Relaxed structures from a DFT study of these cases:
- a 2-atom Au cluster on Mo(110)
- a single Au adatom on Mo(110)
- a 3-atom Au cluster on Mo(110)
- a 4-atom Au cluster on Mo(110)
- a 5-atom Au cluster on Mo(110)
- a 6-atom Au cluster on Mo(110)

They can include metastable forms and reference structures, such as a clean host or a free molecule. Learned potentials proposed many of the starting structures, and made any amorphous part.

A slab (Au2Mo96), relaxed in RPBE with the first 48 atoms held:
98
Lattice="10.9981 -7.7769 0 7.3321 10.3691 0 0 0 25.4533" pbc="T T F"
Mo 7.332 -5.185 2.02
Mo 10.081 -5.185 2.02
Mo 3.667 -2.592 2.02
Mo 6.416 -2.592 2.02
Mo 9.165 -2.592 2.02
Mo 11.915 -2.592 2.02
Mo 0 0 2.02
Mo 2.749 0 2.02
Mo 5.499 0 2.02
Mo 8.248 0 2.02
Mo 10.998 0 2.02
Mo 13.748 0 2.02
Mo 1.833 2.592 2.02
Mo 4.583 2.592 2.02
Mo 7.332 2.592 2.02
Mo 10.081 2.592 2.02
Mo 12.832 2.592 2.02
Mo 15.581 2.592 2.02
Mo 3.667 5.185 2.02
Mo 6.416 5.185 2.02
Mo 9.165 5.185 2.02
Mo 11.915 5.185 2.02
Mo 5.499 7.777 2.02
Mo 8.248 7.777 2.02
Mo 9.165 -6.481 4.265
Mo 5.499 -3.889 4.265
Mo 8.248 -3.889 4.265
Mo 10.998 -3.889 4.265
Mo 1.833 -1.296 4.265
Mo 4.583 -1.296 4.265
Mo 7.332 -1.296 4.265
Mo 10.081 -1.296 4.265
Mo 12.832 -1.296 4.265
Mo 0.916 1.296 4.265
Mo 3.667 1.296 4.265
Mo 6.416 1.296 4.265
Mo 9.165 1.296 4.265
Mo 11.915 1.296 4.265
Mo 14.664 1.296 4.265
Mo 2.749 3.889 4.265
Mo 5.499 3.889 4.265
Mo 8.248 3.889 4.265
Mo 10.998 3.889 4.265
Mo 13.748 3.889 4.265
Mo 4.583 6.48 4.265
Mo 7.332 6.48 4.265
Mo 10.081 6.48 4.265
Mo 6.416 9.073 4.265
Mo 7.335 -5.185 6.52
Mo 10.085 -5.187 6.52
Mo 3.665 -2.59 6.519
Mo 6.415 -2.594 6.519
Mo 9.166 -2.595 6.52
Mo 11.916 -2.588 6.521
Mo 2.747 0.002 6.519
Mo 5.497 0 6.519
Mo 8.239 -0.014 6.495
Mo 10.995 0.004 6.529
Mo 13.738 0.007 6.526
Mo 1.835 2.593 6.517
Mo 4.587 2.595 6.521
Mo 7.336 2.59 6.526
Mo 10.081 2.593 6.532
Mo 12.827 2.594 6.527
Mo 15.578 2.589 6.52
Mo 3.668 5.186 6.523
Mo 6.423 5.18 6.524
Mo 9.168 5.182 6.525
Mo 11.925 5.197 6.495
Mo 5.498 7.775 6.523
Mo 8.247 7.772 6.521
Mo 7.331 10.367 6.517
Mo 5.504 -3.883 8.653
Mo 8.247 -3.887 8.664
Mo 11.01 -3.893 8.663
Mo 13.747 -3.887 8.665
Mo 4.583 -1.297 8.663
Mo 7.33 -1.3 8.653
Mo 10.072 -1.301 8.662
Mo 12.823 -1.287 8.667
Mo 9.13 1.248 8.679
Mo 0.917 1.295 8.667
Mo 3.659 1.306 8.664
Mo 6.415 1.287 8.663
Mo 11.908 1.297 8.71
Mo 14.653 1.3 8.666
Mo 17.412 1.296 8.664
Mo 5.512 3.882 8.666
Mo 8.257 3.879 8.704
Mo 11.032 3.935 8.682
Mo 13.75 3.898 8.659
Mo 16.505 3.88 8.663
Mo 4.583 6.479 8.663
Mo 7.342 6.47 8.666
Mo 10.09 6.485 8.661
Mo 9.155 9.076 8.663
Au 10.037 2.626 10.848
Au 10.27 2.666 13.416

A slab (Au2Mo96), relaxed in PBEsol with the first 48 atoms held:
98
Lattice="10.8412 -7.6659 0 7.2275 10.2212 0 0 0 25.0901" pbc="T T F"
Mo 7.227 -5.111 1.991
Mo 9.938 -5.111 1.991
Mo 3.614 -2.555 1.991
Mo 6.324 -2.555 1.991
Mo 9.034 -2.555 1.991
Mo 11.745 -2.555 1.991
Mo 0 0 1.991
Mo 2.71 0 1.991
Mo 5.42 0 1.991
Mo 8.13 0 1.991
Mo 10.841 0 1.991
Mo 13.552 0 1.991
Mo 1.807 2.555 1.991
Mo 4.517 2.555 1.991
Mo 7.227 2.555 1.991
Mo 9.937 2.555 1.991
Mo 12.649 2.555 1.991
Mo 15.359 2.555 1.991
Mo 3.614 5.111 1.991
Mo 6.324 5.111 1.991
Mo 9.035 5.111 1.991
Mo 11.745 5.111 1.991
Mo 5.42 7.666 1.991
Mo 8.13 7.666 1.991
Mo 9.034 -6.388 4.205
Mo 5.42 -3.833 4.205
Mo 8.13 -3.833 4.205
Mo 10.841 -3.833 4.205
Mo 1.807 -1.277 4.205
Mo 4.517 -1.277 4.205
Mo 7.227 -1.278 4.205
Mo 9.938 -1.278 4.205
Mo 12.649 -1.277 4.205
Mo 0.903 1.277 4.205
Mo 3.614 1.277 4.205
Mo 6.324 1.277 4.205
Mo 9.034 1.277 4.205
Mo 11.745 1.277 4.205
Mo 14.455 1.277 4.205
Mo 2.71 3.833 4.205
Mo 5.42 3.833 4.205
Mo 8.13 3.833 4.205
Mo 10.841 3.833 4.205
Mo 13.552 3.833 4.205
Mo 4.517 6.388 4.205
Mo 7.227 6.388 4.205
Mo 9.938 6.388 4.205
Mo 6.324 8.944 4.205
Mo 7.231 -5.111 6.423
Mo 9.941 -5.113 6.421
Mo 3.613 -2.553 6.421
Mo 6.323 -2.557 6.42
Mo 9.036 -2.558 6.422
Mo 11.747 -2.551 6.423
Mo 2.707 0.002 6.421
Mo 5.417 0 6.421
Mo 8.122 -0.015 6.396
Mo 10.839 0.003 6.431
Mo 13.543 0.007 6.428
Mo 1.808 2.557 6.419
Mo 4.521 2.558 6.423
Mo 7.23 2.554 6.429
Mo 9.938 2.556 6.436
Mo 12.646 2.556 6.43
Mo 15.356 2.552 6.423
Mo 3.616 5.113 6.426
Mo 6.331 5.106 6.426
Mo 9.036 5.109 6.428
Mo 11.755 5.123 6.397
Mo 5.419 7.664 6.425
Mo 8.129 7.661 6.423
Mo 7.227 10.219 6.42
Mo 5.426 -3.826 8.529
Mo 8.131 -3.833 8.541
Mo 10.853 -3.838 8.539
Mo 4.516 -1.277 8.54
Mo 7.224 -1.282 8.529
Mo 9.93 -1.286 8.541
Mo 12.641 -1.268 8.544
Mo 8.99 1.218 8.548
Mo 0.904 1.277 8.543
Mo 3.607 1.287 8.54
Mo 6.318 1.269 8.542
Mo 14.443 1.281 8.543
Mo 2.711 3.834 8.541
Mo 5.435 3.828 8.543
Mo 13.559 3.842 8.539
Mo 16.271 3.824 8.539
Mo 4.518 6.387 8.54
Mo 7.237 6.376 8.543
Mo 9.944 6.397 8.54
Mo 6.323 8.943 8.541
Mo 9.024 8.947 8.54
Mo 11.735 1.281 8.589
Mo 8.144 3.819 8.586
Mo 10.883 3.894 8.551
Au 9.915 2.58 10.621
Au 10.322 2.58 13.094

A slab (Au3Mo96), relaxed in r2SCAN+rVV10 with the first 48 atoms held:
99
Lattice="10.8887 -7.6995 0 7.2591 10.266 0 0 0 25.2" pbc="T T F"
Mo 7.259 -5.133 2
Mo 9.981 -5.133 2
Mo 3.63 -2.566 2
Mo 6.352 -2.566 2
Mo 9.074 -2.566 2
Mo 11.796 -2.566 2
Mo 0 0 2
Mo 2.722 0 2
Mo 5.444 0 2
Mo 8.166 0 2
Mo 10.889 0 2
Mo 13.611 0 2
Mo 1.815 2.566 2
Mo 4.537 2.566 2
Mo 7.259 2.566 2
Mo 9.981 2.566 2
Mo 12.704 2.566 2
Mo 15.426 2.566 2
Mo 3.63 5.133 2
Mo 6.352 5.133 2
Mo 9.074 5.133 2
Mo 11.796 5.133 2
Mo 5.444 7.7 2
Mo 8.166 7.7 2
Mo 9.074 -6.416 4.223
Mo 5.444 -3.85 4.223
Mo 8.166 -3.85 4.223
Mo 10.889 -3.85 4.223
Mo 1.815 -1.283 4.223
Mo 4.537 -1.283 4.223
Mo 7.259 -1.283 4.223
Mo 9.981 -1.283 4.223
Mo 12.704 -1.283 4.223
Mo 0.907 1.283 4.223
Mo 3.63 1.283 4.223
Mo 6.352 1.283 4.223
Mo 9.074 1.283 4.223
Mo 11.796 1.283 4.223
Mo 14.518 1.283 4.223
Mo 2.722 3.85 4.223
Mo 5.444 3.85 4.223
Mo 8.166 3.85 4.223
Mo 10.889 3.85 4.223
Mo 13.611 3.85 4.223
Mo 4.537 6.416 4.223
Mo 7.259 6.416 4.223
Mo 9.981 6.416 4.223
Mo 6.352 8.983 4.223
Mo 10.892 -7.691 6.45
Mo 9.987 -5.119 6.434
Mo 11.784 -2.577 6.434
Mo 14.511 -2.573 6.45
Mo 5.447 -0.002 6.45
Mo 13.599 -0.013 6.442
Mo 12.694 2.573 6.444
Mo 15.434 2.582 6.442
Mo 7.258 -5.13 6.457
Mo 6.348 -2.567 6.451
Mo 9.067 -2.562 6.451
Mo 2.725 -0.002 6.456
Mo 8.165 0.004 6.451
Mo 10.886 0 6.457
Mo 1.815 2.566 6.45
Mo 4.54 2.564 6.456
Mo 7.261 2.571 6.451
Mo 9.99 2.562 6.463
Mo 6.349 5.135 6.453
Mo 9.074 5.133 6.456
Mo 11.803 5.126 6.463
Mo 5.452 7.694 6.48
Mo 8.164 7.701 6.453
Mo 10.885 7.697 6.451
Mo 14.431 1.344 8.517
Mo 9.099 -6.358 8.594
Mo 11.8 -6.404 8.579
Mo 10.891 -3.851 8.565
Mo 13.6 -3.858 8.579
Mo 5.448 -3.849 8.589
Mo 8.158 -3.843 8.587
Mo 4.543 -1.291 8.587
Mo 7.244 -1.273 8.584
Mo 9.972 -1.278 8.587
Mo 12.656 -1.327 8.594
Mo 3.638 1.277 8.586
Mo 6.361 1.28 8.587
Mo 9.074 1.279 8.589
Mo 11.792 1.269 8.644
Mo 10.911 3.834 8.591
Mo 5.445 3.852 8.59
Mo 8.152 3.862 8.588
Mo 13.623 3.858 8.644
Mo 4.509 6.354 8.629
Mo 7.287 6.396 8.641
Mo 9.965 6.425 8.587
Mo 6.401 9.03 8.629
Mo 9.072 8.981 8.59
Au 13.836 -0.087 10.706
Au 15.581 2.384 10.706
Au 5.86 7.405 10.765

A slab (Au3Mo96), relaxed in r2SCAN+rVV10 with the first 48 atoms held:
99
Lattice="10.8887 -7.6995 0 7.2591 10.266 0 0 0 25.2" pbc="T T F"
Mo 7.259 -5.133 2
Mo 9.981 -5.133 2
Mo 3.63 -2.566 2
Mo 6.352 -2.566 2
Mo 9.074 -2.566 2
Mo 11.796 -2.566 2
Mo 0 0 2
Mo 2.722 0 2
Mo 5.444 0 2
Mo 8.166 0 2
Mo 10.889 0 2
Mo 13.611 0 2
Mo 1.815 2.566 2
Mo 4.537 2.566 2
Mo 7.259 2.566 2
Mo 9.981 2.566 2
Mo 12.704 2.566 2
Mo 15.426 2.566 2
Mo 3.63 5.133 2
Mo 6.352 5.133 2
Mo 9.074 5.133 2
Mo 11.796 5.133 2
Mo 5.444 7.7 2
Mo 8.166 7.7 2
Mo 9.074 -6.416 4.223
Mo 5.444 -3.85 4.223
Mo 8.166 -3.85 4.223
Mo 10.889 -3.85 4.223
Mo 1.815 -1.283 4.223
Mo 4.537 -1.283 4.223
Mo 7.259 -1.283 4.223
Mo 9.981 -1.283 4.223
Mo 12.704 -1.283 4.223
Mo 0.907 1.283 4.223
Mo 3.63 1.283 4.223
Mo 6.352 1.283 4.223
Mo 9.074 1.283 4.223
Mo 11.796 1.283 4.223
Mo 14.518 1.283 4.223
Mo 2.722 3.85 4.223
Mo 5.444 3.85 4.223
Mo 8.166 3.85 4.223
Mo 10.889 3.85 4.223
Mo 13.611 3.85 4.223
Mo 4.537 6.416 4.223
Mo 7.259 6.416 4.223
Mo 9.981 6.416 4.223
Mo 6.352 8.983 4.223
Mo 14.522 -2.551 6.431
Mo 2.732 0.013 6.45
Mo 10.887 -0.002 6.449
Mo 4.541 2.575 6.447
Mo 18.132 2.559 6.422
Mo 6.344 5.125 6.438
Mo 11.795 5.138 6.444
Mo 8.159 7.689 6.448
Mo 7.261 -5.131 6.459
Mo 9.982 -5.133 6.455
Mo 12.704 -5.129 6.467
Mo 3.635 -2.569 6.457
Mo 6.348 -2.564 6.453
Mo 9.081 -2.574 6.462
Mo 11.792 -2.564 6.456
Mo 5.441 0.004 6.461
Mo 8.166 -0.003 6.458
Mo 13.609 0.007 6.454
Mo 7.258 2.563 6.455
Mo 9.984 2.567 6.451
Mo 12.7 2.57 6.453
Mo 15.428 2.563 6.457
Mo 9.075 5.127 6.464
Mo 5.443 7.698 6.454
Mo 9.024 9.011 8.55
Mo 11.72 -6.447 8.581
Mo 8.183 -3.855 8.589
Mo 10.892 -3.841 8.65
Mo 13.629 -3.785 8.582
Mo 4.573 -1.29 8.631
Mo 7.246 -1.28 8.589
Mo 9.996 -1.298 8.593
Mo 12.693 -1.263 8.587
Mo 3.678 1.322 8.645
Mo 6.337 1.291 8.597
Mo 9.085 1.276 8.587
Mo 11.786 1.283 8.587
Mo 14.518 1.292 8.59
Mo 17.227 1.271 8.604
Mo 8.162 3.835 8.588
Mo 16.339 3.839 8.595
Mo 5.446 3.855 8.567
Mo 10.892 3.857 8.593
Mo 13.599 3.861 8.584
Mo 4.549 6.42 8.579
Mo 7.209 6.389 8.609
Mo 10.015 6.373 8.62
Mo 12.681 6.43 8.596
Au 1.993 2.409 10.692
Au 8.573 7.514 10.713
Au 2.99 -0.317 10.755

A slab (Au3Mo96), relaxed in r2SCAN+rVV10 with the first 48 atoms held:
99
Lattice="10.8887 -7.6995 0 7.2591 10.266 0 0 0 25.2" pbc="T T F"
Mo 7.259 -5.133 2
Mo 9.981 -5.133 2
Mo 3.63 -2.566 2
Mo 6.352 -2.566 2
Mo 9.074 -2.566 2
Mo 11.796 -2.566 2
Mo 0 0 2
Mo 2.722 0 2
Mo 5.444 0 2
Mo 8.166 0 2
Mo 10.889 0 2
Mo 13.611 0 2
Mo 1.815 2.566 2
Mo 4.537 2.566 2
Mo 7.259 2.566 2
Mo 9.981 2.566 2
Mo 12.704 2.566 2
Mo 15.426 2.566 2
Mo 3.63 5.133 2
Mo 6.352 5.133 2
Mo 9.074 5.133 2
Mo 11.796 5.133 2
Mo 5.444 7.7 2
Mo 8.166 7.7 2
Mo 9.074 -6.416 4.223
Mo 5.444 -3.85 4.223
Mo 8.166 -3.85 4.223
Mo 10.889 -3.85 4.223
Mo 1.815 -1.283 4.223
Mo 4.537 -1.283 4.223
Mo 7.259 -1.283 4.223
Mo 9.981 -1.283 4.223
Mo 12.704 -1.283 4.223
Mo 0.907 1.283 4.223
Mo 3.63 1.283 4.223
Mo 6.352 1.283 4.223
Mo 9.074 1.283 4.223
Mo 11.796 1.283 4.223
Mo 14.518 1.283 4.223
Mo 2.722 3.85 4.223
Mo 5.444 3.85 4.223
Mo 8.166 3.85 4.223
Mo 10.889 3.85 4.223
Mo 13.611 3.85 4.223
Mo 4.537 6.416 4.223
Mo 7.259 6.416 4.223
Mo 9.981 6.416 4.223
Mo 6.352 8.983 4.223
Mo 7.269 -5.118 6.431
Mo 8.157 -0.015 6.431
Mo 10.876 -0.006 6.439
Mo 11.809 5.139 6.439
Mo 9.988 -5.134 6.453
Mo 3.628 -2.567 6.455
Mo 6.351 -2.566 6.451
Mo 9.075 -2.568 6.451
Mo 11.798 -2.566 6.455
Mo 14.52 -2.561 6.457
Mo 2.719 0.002 6.451
Mo 5.438 0.001 6.453
Mo 13.606 0.004 6.46
Mo 16.329 0 6.458
Mo 1.818 2.565 6.451
Mo 4.539 2.571 6.45
Mo 7.259 2.568 6.457
Mo 9.978 2.569 6.469
Mo 12.707 2.564 6.469
Mo 15.426 2.565 6.457
Mo 6.356 5.133 6.458
Mo 9.079 5.129 6.46
Mo 8.165 7.694 6.457
Mo 7.257 10.262 6.45
Mo 9.089 -6.417 8.584
Mo 5.46 -3.843 8.576
Mo 8.165 -3.844 8.576
Mo 10.904 -3.849 8.584
Mo 4.522 -1.284 8.584
Mo 7.261 -1.288 8.576
Mo 9.965 -1.29 8.576
Mo 12.696 -1.28 8.588
Mo 15.415 -1.269 8.589
Mo 9.041 1.236 8.595
Mo 11.76 1.218 8.607
Mo 0.909 1.272 8.586
Mo 3.628 1.295 8.586
Mo 6.337 1.285 8.584
Mo 14.523 1.301 8.646
Mo 17.223 1.292 8.588
Mo 2.726 3.849 8.587
Mo 5.462 3.841 8.588
Mo 8.161 3.832 8.645
Mo 10.924 3.914 8.608
Mo 13.643 3.897 8.595
Mo 7.27 6.402 8.589
Mo 9.989 6.412 8.588
Mo 9.071 8.983 8.587
Au 12.911 2.406 10.712
Au 9.773 2.727 10.713
Au 11.343 2.573 12.816

A slab (Au3Mo96), relaxed in r2SCAN+rVV10 with the first 48 atoms held:
99
Lattice="10.8887 -7.6995 0 7.2591 10.266 0 0 0 25.2" pbc="T T F"
Mo 7.259 -5.133 2
Mo 9.981 -5.133 2
Mo 3.63 -2.566 2
Mo 6.352 -2.566 2
Mo 9.074 -2.566 2
Mo 11.796 -2.566 2
Mo 0 0 2
Mo 2.722 0 2
Mo 5.444 0 2
Mo 8.166 0 2
Mo 10.889 0 2
Mo 13.611 0 2
Mo 1.815 2.566 2
Mo 4.537 2.566 2
Mo 7.259 2.566 2
Mo 9.981 2.566 2
Mo 12.704 2.566 2
Mo 15.426 2.566 2
Mo 3.63 5.133 2
Mo 6.352 5.133 2
Mo 9.074 5.133 2
Mo 11.796 5.133 2
Mo 5.444 7.7 2
Mo 8.166 7.7 2
Mo 9.074 -6.416 4.223
Mo 5.444 -3.85 4.223
Mo 8.166 -3.85 4.223
Mo 10.889 -3.85 4.223
Mo 1.815 -1.283 4.223
Mo 4.537 -1.283 4.223
Mo 7.259 -1.283 4.223
Mo 9.981 -1.283 4.223
Mo 12.704 -1.283 4.223
Mo 0.907 1.283 4.223
Mo 3.63 1.283 4.223
Mo 6.352 1.283 4.223
Mo 9.074 1.283 4.223
Mo 11.796 1.283 4.223
Mo 14.518 1.283 4.223
Mo 2.722 3.85 4.223
Mo 5.444 3.85 4.223
Mo 8.166 3.85 4.223
Mo 10.889 3.85 4.223
Mo 13.611 3.85 4.223
Mo 4.537 6.416 4.223
Mo 7.259 6.416 4.223
Mo 9.981 6.416 4.223
Mo 6.352 8.983 4.223
Mo 5.434 -0.014 6.438
Mo 7.269 2.58 6.438
Mo 9.085 5.149 6.419
Mo 11.798 5.131 6.448
Mo 8.164 7.701 6.448
Mo 10.877 7.683 6.419
Mo 7.261 -5.13 6.456
Mo 9.983 -5.13 6.455
Mo 6.346 -2.565 6.466
Mo 9.067 -2.558 6.458
Mo 11.796 -2.566 6.461
Mo 0.002 0.003 6.456
Mo 2.725 -0.004 6.466
Mo 8.171 -0.004 6.453
Mo 10.879 0.004 6.458
Mo 13.609 -0.003 6.455
Mo 1.825 2.562 6.459
Mo 4.532 2.57 6.453
Mo 9.979 2.571 6.466
Mo 12.702 2.563 6.456
Mo 15.426 2.566 6.45
Mo 3.637 5.125 6.459
Mo 6.356 5.132 6.466
Mo 5.442 7.697 6.456
Mo 6.35 1.284 8.519
Mo 8.165 -3.842 8.591
Mo 10.889 -3.849 8.58
Mo 4.501 -1.333 8.605
Mo 7.247 -1.297 8.629
Mo 9.949 -1.26 8.595
Mo 12.703 -1.284 8.58
Mo 0.915 1.285 8.59
Mo 3.621 1.267 8.629
Mo 9.083 1.3 8.629
Mo 11.788 1.281 8.591
Mo 14.52 1.285 8.588
Mo 17.222 1.297 8.584
Mo 2.754 3.827 8.595
Mo 13.63 3.837 8.585
Mo 16.331 3.847 8.588
Mo 5.457 3.863 8.629
Mo 8.201 3.9 8.605
Mo 10.882 3.858 8.591
Mo 4.537 6.409 8.591
Mo 7.269 6.413 8.591
Mo 9.982 6.416 8.555
Mo 12.694 6.419 8.591
Mo 9.081 8.975 8.591
Au 5.465 0.007 10.707
Au 7.256 2.546 10.707
Au 6.359 1.277 12.831

A slab (Au3Mo96), relaxed in RPBE with the first 48 atoms held:
99
Lattice="10.9981 -7.7769 0 7.3321 10.3691 0 0 0 25.4533" pbc="T T F"
Mo 7.332 -5.185 2.02
Mo 10.081 -5.185 2.02
Mo 3.667 -2.592 2.02
Mo 6.416 -2.592 2.02
Mo 9.165 -2.592 2.02
Mo 11.915 -2.592 2.02
Mo 0 0 2.02
Mo 2.749 0 2.02
Mo 5.499 0 2.02
Mo 8.248 0 2.02
Mo 10.998 0 2.02
Mo 13.748 0 2.02
Mo 1.833 2.592 2.02
Mo 4.583 2.592 2.02
Mo 7.332 2.592 2.02
Mo 10.081 2.592 2.02
Mo 12.832 2.592 2.02
Mo 15.581 2.592 2.02
Mo 3.667 5.185 2.02
Mo 6.416 5.185 2.02
Mo 9.165 5.185 2.02
Mo 11.915 5.185 2.02
Mo 5.499 7.777 2.02
Mo 8.248 7.777 2.02
Mo 9.165 -6.481 4.265
Mo 5.499 -3.889 4.265
Mo 8.248 -3.889 4.265
Mo 10.998 -3.889 4.265
Mo 1.833 -1.296 4.265
Mo 4.583 -1.296 4.265
Mo 7.332 -1.296 4.265
Mo 10.081 -1.296 4.265
Mo 12.832 -1.296 4.265
Mo 0.916 1.296 4.265
Mo 3.667 1.296 4.265
Mo 6.416 1.296 4.265
Mo 9.165 1.296 4.265
Mo 11.915 1.296 4.265
Mo 14.664 1.296 4.265
Mo 2.749 3.889 4.265
Mo 5.499 3.889 4.265
Mo 8.248 3.889 4.265
Mo 10.998 3.889 4.265
Mo 13.748 3.889 4.265
Mo 4.583 6.48 4.265
Mo 7.332 6.48 4.265
Mo 10.081 6.48 4.265
Mo 6.416 9.073 4.265
Mo 11 -7.769 6.516
Mo 7.332 -5.182 6.523
Mo 10.088 -5.17 6.497
Mo 6.411 -2.593 6.517
Mo 9.158 -2.588 6.516
Mo 11.903 -2.603 6.497
Mo 14.657 -2.596 6.516
Mo 2.752 -0.002 6.522
Mo 5.501 -0.001 6.516
Mo 8.248 0.004 6.517
Mo 10.996 0 6.523
Mo 13.738 -0.013 6.508
Mo 1.834 2.591 6.517
Mo 4.586 2.591 6.522
Mo 7.335 2.596 6.516
Mo 10.092 2.589 6.527
Mo 12.826 2.596 6.515
Mo 15.59 2.605 6.508
Mo 6.41 5.187 6.52
Mo 9.163 5.186 6.52
Mo 11.921 5.176 6.527
Mo 5.504 7.773 6.544
Mo 8.244 7.781 6.52
Mo 10.995 7.773 6.516
Mo 11.001 -3.89 8.641
Mo 14.594 1.346 8.622
Mo 11.918 -6.468 8.656
Mo 9.187 -6.433 8.67
Mo 5.501 -3.888 8.668
Mo 8.242 -3.882 8.664
Mo 13.737 -3.896 8.656
Mo 1.833 -1.296 8.665
Mo 4.589 -1.304 8.665
Mo 7.319 -1.287 8.662
Mo 10.073 -1.292 8.664
Mo 12.794 -1.333 8.67
Mo 3.674 1.29 8.664
Mo 6.425 1.292 8.665
Mo 9.165 1.294 8.668
Mo 11.908 1.285 8.716
Mo 5.499 3.888 8.665
Mo 8.237 3.898 8.666
Mo 11.014 3.877 8.669
Mo 13.755 3.899 8.716
Mo 4.557 6.435 8.716
Mo 7.357 6.463 8.714
Mo 10.068 6.488 8.666
Mo 6.45 9.112 8.716
Au 13.939 -0.107 10.862
Au 15.746 2.447 10.863
Au 5.977 7.439 10.921

A slab (Au3Mo96), relaxed in PBEsol with the first 48 atoms held:
99
Lattice="10.8412 -7.6659 0 7.2275 10.2212 0 0 0 25.0901" pbc="T T F"
Mo 7.227 -5.111 1.991
Mo 9.938 -5.111 1.991
Mo 3.614 -2.555 1.991
Mo 6.324 -2.555 1.991
Mo 9.034 -2.555 1.991
Mo 11.745 -2.555 1.991
Mo 0 0 1.991
Mo 2.71 0 1.991
Mo 5.42 0 1.991
Mo 8.13 0 1.991
Mo 10.841 0 1.991
Mo 13.552 0 1.991
Mo 1.807 2.555 1.991
Mo 4.517 2.555 1.991
Mo 7.227 2.555 1.991
Mo 9.937 2.555 1.991
Mo 12.649 2.555 1.991
Mo 15.359 2.555 1.991
Mo 3.614 5.111 1.991
Mo 6.324 5.111 1.991
Mo 9.035 5.111 1.991
Mo 11.745 5.111 1.991
Mo 5.42 7.666 1.991
Mo 8.13 7.666 1.991
Mo 9.034 -6.388 4.205
Mo 5.42 -3.833 4.205
Mo 8.13 -3.833 4.205
Mo 10.841 -3.833 4.205
Mo 1.807 -1.277 4.205
Mo 4.517 -1.277 4.205
Mo 7.227 -1.278 4.205
Mo 9.938 -1.278 4.205
Mo 12.649 -1.277 4.205
Mo 0.903 1.277 4.205
Mo 3.614 1.277 4.205
Mo 6.324 1.277 4.205
Mo 9.034 1.277 4.205
Mo 11.745 1.277 4.205
Mo 14.455 1.277 4.205
Mo 2.71 3.833 4.205
Mo 5.42 3.833 4.205
Mo 8.13 3.833 4.205
Mo 10.841 3.833 4.205
Mo 13.552 3.833 4.205
Mo 4.517 6.388 4.205
Mo 7.227 6.388 4.205
Mo 9.938 6.388 4.205
Mo 6.324 8.944 4.205
Mo 10.845 -7.657 6.418
Mo 7.225 -5.108 6.427
Mo 9.943 -5.096 6.401
Mo 6.32 -2.556 6.419
Mo 9.028 -2.551 6.42
Mo 11.733 -2.565 6.401
Mo 14.448 -2.562 6.418
Mo 2.712 -0.002 6.425
Mo 5.422 -0.001 6.418
Mo 8.13 0.004 6.42
Mo 10.838 0.001 6.427
Mo 13.54 -0.016 6.406
Mo 1.807 2.555 6.421
Mo 4.52 2.554 6.425
Mo 7.23 2.56 6.42
Mo 9.947 2.552 6.43
Mo 12.641 2.56 6.415
Mo 15.37 2.572 6.406
Mo 6.32 5.113 6.423
Mo 9.033 5.112 6.426
Mo 11.751 5.102 6.431
Mo 5.427 7.661 6.445
Mo 8.127 7.669 6.423
Mo 10.838 7.662 6.42
Mo 11.749 -6.375 8.536
Mo 9.056 -6.33 8.549
Mo 5.423 -3.834 8.545
Mo 8.124 -3.823 8.544
Mo 10.844 -3.835 8.522
Mo 13.541 -3.841 8.536
Mo 1.808 -1.278 8.547
Mo 4.522 -1.285 8.541
Mo 7.214 -1.268 8.537
Mo 9.926 -1.274 8.544
Mo 12.601 -1.318 8.549
Mo 3.622 1.272 8.54
Mo 6.332 1.276 8.541
Mo 9.037 1.276 8.545
Mo 14.373 1.335 8.466
Mo 5.421 3.832 8.547
Mo 8.118 3.843 8.543
Mo 10.865 3.816 8.543
Mo 9.924 6.397 8.543
Mo 11.739 1.258 8.601
Mo 13.568 3.845 8.601
Mo 4.488 6.328 8.586
Mo 7.25 6.372 8.595
Mo 6.372 8.991 8.586
Au 13.795 -0.078 10.647
Au 15.513 2.353 10.647
Au 5.829 7.378 10.711
